Relaxed crystal structures

K2WS4 (Pnma), relaxed in HSE06+D3:
{"group": "Pnma", "cell": {"a": 9.2, "b": 6.747, "c": 11.96}, "sites": [["W", "4c", 0.2487, 0.25, 0.4336], ["S", "4c", 0.0167, 0.25, 0.3903], ["S", "4c", 0.2802, 0.25, 0.6143], ["S", "8d", 0.3544, 0.9912, 0.3633], ["K", "4c", 0.6604, 0.25, 0.3851], ["K", "4c", 0.9517, 0.25, 0.6612]]}

Cs2WS4 (Pnma), relaxed in HSE06+D3:
{"group": "Pnma", "cell": {"a": 9.914, "b": 7.129, "c": 12.634}, "sites": [["W", "4c", 0.2505, 0.25, 0.4231], ["S", "4c", 0.0329, 0.25, 0.3931], ["S", "4c", 0.2905, 0.25, 0.5928], ["S", "8d", 0.3416, 0.0016, 0.3531], ["Cs", "4c", 0.6616, 0.25, 0.3948], ["Cs", "4c", 0.9612, 0.25, 0.6672]]}

CsLiWS4 (I-4), relaxed in HSE06+D3:
{"group": "I-4", "cell": {"a": 8.054, "c": 5.765}, "sites": [["W", "2a", 0, 0, 0], ["Li", "2b", 0, 0, 0.5], ["Cs", "2c", 0, 0.5, 0.25], ["S", "8g", 0.1952, 0.1019, 0.2209]]}

Rb2WS4 (P21/m), relaxed in HSE06+D3:
{"group": "P2_1/m", "cell": {"a": 6.597, "b": 6.863, "c": 9.545, "beta": 111.05}, "sites": [["W", "2e", 0.3352, 0.25, 0.2335], ["S", "2e", 0.0911, 0.25, 0.339], ["S", "2e", 0.1785, 0.25, 0.9871], ["S", "4f", 0.5416, -0.0051, 0.3034], ["Rb", "2e", 0.6999, 0.25, 0.0143], ["Rb", "2e", 0.8745, 0.25, 0.6113]]}

CsCuWS4 (I-4), relaxed in HSE06+D3:
{"group": "I-4", "cell": {"a": 8.076, "c": 5.399}, "sites": [["W", "2a", 0, 0, 0], ["Cu", "2b", 0, 0, 0.5], ["Cs", "2c", 0, 0.5, 0.25], ["S", "8g", 0.1971, 0.1043, 0.2332]]}

Cs3NaW2S8 (P-3m1), relaxed in HSE06+D3:
{"group": "P-3m1", "cell": {"a": 7.143, "c": 9.562}, "sites": [["Cs", "1a", 0, 0, 0], ["Cs", "2d", "1/3", "2/3", 0.3588], ["Na", "1b", 0, 0, 0.5], ["W", "2d", "1/3", "2/3", 0.7756], ["S", "2d", "1/3", "2/3", 0.0007], ["S", "6i", 0.1677, 0.8323, 0.6958]]}

Cs3KW2S8 (C2/c), relaxed in HSE06+D3:
{"group": "C2/c", "cell": {"a": 12.499, "b": 7.495, "c": 19.119, "beta": 86.27}, "sites": [["K", "4a", 0, 0, 0], ["Cs", "4e", 0, 0.8699, 0.25], ["Cs", "8f", 0.3189, 0.0676, 0.9099], ["W", "8f", 0.3388, 0.9537, 0.1341], ["S", "8f", 0.2905, 0.0468, 0.2383], ["S", "8f", 0.1953, 0.9044, 0.0777], ["S", "8f", 0.4345, 0.1624, 0.0799], ["S", "8f", 0.4348, 0.7107, 0.1378]]}

CsRb2NaW2S8 (P-3m1), relaxed in HSE06+D3:
{"group": "P-3m1", "cell": {"a": 7.096, "c": 9.336}, "sites": [["Cs", "1a", 0, 0, 0], ["Rb", "2d", "1/3", "2/3", 0.3589], ["Na", "1b", 0, 0, 0.5], ["W", "2d", "1/3", "2/3", 0.7759], ["S", "2d", "1/3", "2/3", 0.0067], ["S", "6i", 0.1673, 0.8327, 0.6929]]}

Cs3KW2S8 (Pbcn), relaxed in HSE06+D3:
{"group": "Pbcn", "cell": {"a": 9.696, "b": 14.404, "c": 12.402}, "sites": [["W", "8d", 0.2275, 0.1214, 0.0764], ["S", "8d", 0.0029, 0.1199, 0.0794], ["S", "8d", 0.2983, 0.1204, 0.9098], ["S", "8d", 0.3157, 0.0015, 0.159], ["S", "8d", 0.3016, 0.2471, 0.1555], ["Cs", "8d", 0.6402, 0.1291, 0.0863], ["Cs", "4c", 0, 0.9255, 0.25], ["K", "4c", 0, 0.2906, 0.25]]}

CsKWS4 (Pnma), relaxed in HSE06+D3:
{"group": "Pnma", "cell": {"a": 9.567, "b": 6.955, "c": 12.147}, "sites": [["W", "4c", 0.2308, 0.25, 0.42], ["S", "4c", 0.0037, 0.25, 0.404], ["S", "4c", 0.2957, 0.25, 0.5923], ["S", "8d", 0.3173, 0.9967, 0.3396], ["Cs", "4c", 0.6409, 0.25, 0.4036], ["K", "4c", 0.9752, 0.25, 0.6705]]}

Cs4K3NaW4S16 (P1), relaxed in HSE06+D3:
{"group": "P1", "cell": {"a": 9.484, "b": 6.934, "c": 12.124, "alpha": 89.81, "beta": 90.63, "gamma": 90.4}, "sites": [["W", "1a", 0.231, 0.25, 0.42], ["W", "1a", 0.2657, 0.7547, 0.9099], ["W", "1a", 0.7978, 0.7498, 0.5797], ["W", "1a", 0.7264, 0.2556, 0.0828], ["S", "1a", 0.002, 0.2404, 0.4064], ["S", "1a", 0.4952, 0.7612, 0.8955], ["S", "1a", 1.0256, 0.7209, 0.5797], ["S", "1a", 0.4969, 0.2565, 0.0918], ["S", "1a", 0.3003, 0.2531, 0.5927], ["S", "1a", 0.2014, 0.7555, 0.0828], ["S", "1a", 0.71, 0.7552, 0.4123], ["S", "1a", 0.7986, 0.2576, 0.9128], ["S", "1a", 0.3198, 1.0001, 0.3385], ["S", "1a", 0.3138, 0.5054, 0.3374], ["S", "1a", 0.1759, 0.004, 0.8269], ["S", "1a", 0.1804, 0.4964, 0.8312], ["S", "1a", 0.7392, 0.0162, 0.6628], ["S", "1a", 0.7069, 0.5045, 0.6676], ["S", "1a", 0.8098, 1.0004, 0.1651], ["S", "1a", 0.813, 0.5079, 0.1665], ["Cs", "1a", 0.6432, 0.2536, 0.4096], ["Cs", "1a", 0.8584, 0.7574, 0.9095], ["Cs", "1a", 0.3841, 0.7555, 0.5927], ["Cs", "1a", 0.1364, 0.254, 0.0897], ["Na", "1a", 0.9932, 0.2937, 0.6522], ["K", "1a", 0.5205, 0.7514, 0.1674], ["K", "1a", 0.0277, 0.7561, 0.32], ["K", "1a", 0.48, 0.2501, 0.8247]]}

Rb2WS4 (C2/m), relaxed in r2SCAN+rVV10:
{"group": "C2/m", "cell": {"a": 14.95, "b": 6.943, "c": 9.572, "beta": 121.75}, "sites": [["W", "4i", 0.1951, 0, 0.2073], ["S", "4i", 0.368, 0, 0.3357], ["S", "4i", 0.1425, 0, 0.3849], ["S", "8j", 0.137, 0.2532, 0.0494], ["Rb", "4i", 0.5771, 0, 0.2862], ["Rb", "4i", 0.8658, 0, 0.2534]]}

Cs2KTlW2S8 (Pmc21), relaxed in HSE06+D3:
{"group": "Pmc2_1", "cell": {"a": 6.947, "b": 12.191, "c": 9.605}, "sites": [["W", "2a", 0, 0.6707, 0.231], ["W", "2b", 0.5, 0.8248, 0.7648], ["S", "2a", 0, 0.654, 0.0038], ["S", "2b", 0.5, 0.8453, 0.9912], ["S", "2a", 0, 0.8448, 0.2839], ["S", "2b", 0.5, 0.652, 0.7048], ["S", "4c", 0.2545, 0.5935, 0.3192], ["S", "4c", 0.2462, 0.904, 0.6783], ["Cs", "2a", 0, 0.6503, 0.642], ["Cs", "2b", 0.5, 0.8541, 0.3537], ["Tl", "2a", 0, 0.906, 0.9721], ["K", "2b", 0.5, 0.5797, 0.0255]]}

Cs3TlW2S8 (Pc), relaxed in r2SCAN+rVV10:
{"group": "Pc", "cell": {"a": 7.121, "b": 12.604, "c": 9.863, "beta": 89.84}, "sites": [["W", "2a", 0, 0.6813, 0.24], ["W", "2a", 0.4924, 0.8316, 0.7568], ["S", "2a", 0.0001, 0.656, 0.0186], ["S", "2a", 0.4796, 0.8545, 0.9781], ["S", "2a", 0.0015, 0.8523, 0.2796], ["S", "2a", 0.4978, 0.6625, 0.7038], ["S", "2a", 0.2478, 0.6086, 0.3313], ["S", "2a", 0.7506, 0.6095, 0.3314], ["S", "2a", 0.2415, 0.9033, 0.6675], ["S", "2a", 0.7439, 0.9075, 0.6749], ["Cs", "2a", -0.0039, 0.6491, 0.655], ["Cs", "2a", 0.502, 0.8598, 0.3474], ["Tl", "2a", 0.0241, 0.9051, 0.97], ["Cs", "2a", 0.4997, 0.5778, 0.0307]]}

Cs3TlW2S8 (Pc), relaxed in HSE06+D3:
{"group": "Pc", "cell": {"a": 7.026, "b": 12.487, "c": 9.766, "beta": 89.86}, "sites": [["W", "2a", 0, 0.6827, 0.24], ["W", "2a", 0.4946, 0.8302, 0.753], ["S", "2a", 0, 0.6555, 0.0177], ["S", "2a", 0.4857, 0.8554, 0.9752], ["S", "2a", 0.0012, 0.8549, 0.2763], ["S", "2a", 0.4989, 0.6596, 0.7037], ["S", "2a", 0.2499, 0.6108, 0.3329], ["S", "2a", 0.7488, 0.6116, 0.3331], ["S", "2a", 0.2411, 0.9011, 0.663], ["S", "2a", 0.7474, 0.9049, 0.6675], ["Cs", "2a", 0.9974, 0.6472, 0.6548], ["Cs", "2a", 0.5016, 0.8619, 0.343], ["Tl", "2a", 0.0165, 0.904, 0.9665], ["Cs", "2a", 0.5001, 0.5796, 0.0309]]}

Cs3NaW2S8 (P-3m1), relaxed in r2SCAN:
{"group": "P-3m1", "cell": {"a": 7.337, "c": 9.779}, "sites": [["Cs", "1a", 0, 0, 0], ["Cs", "2d", "1/3", "2/3", 0.3519], ["Na", "1b", 0, 0, 0.5], ["W", "2d", "1/3", "2/3", 0.7689], ["S", "2d", "1/3", "2/3", 0.9904], ["S", "6i", 0.1707, 0.8293, 0.6917]]}
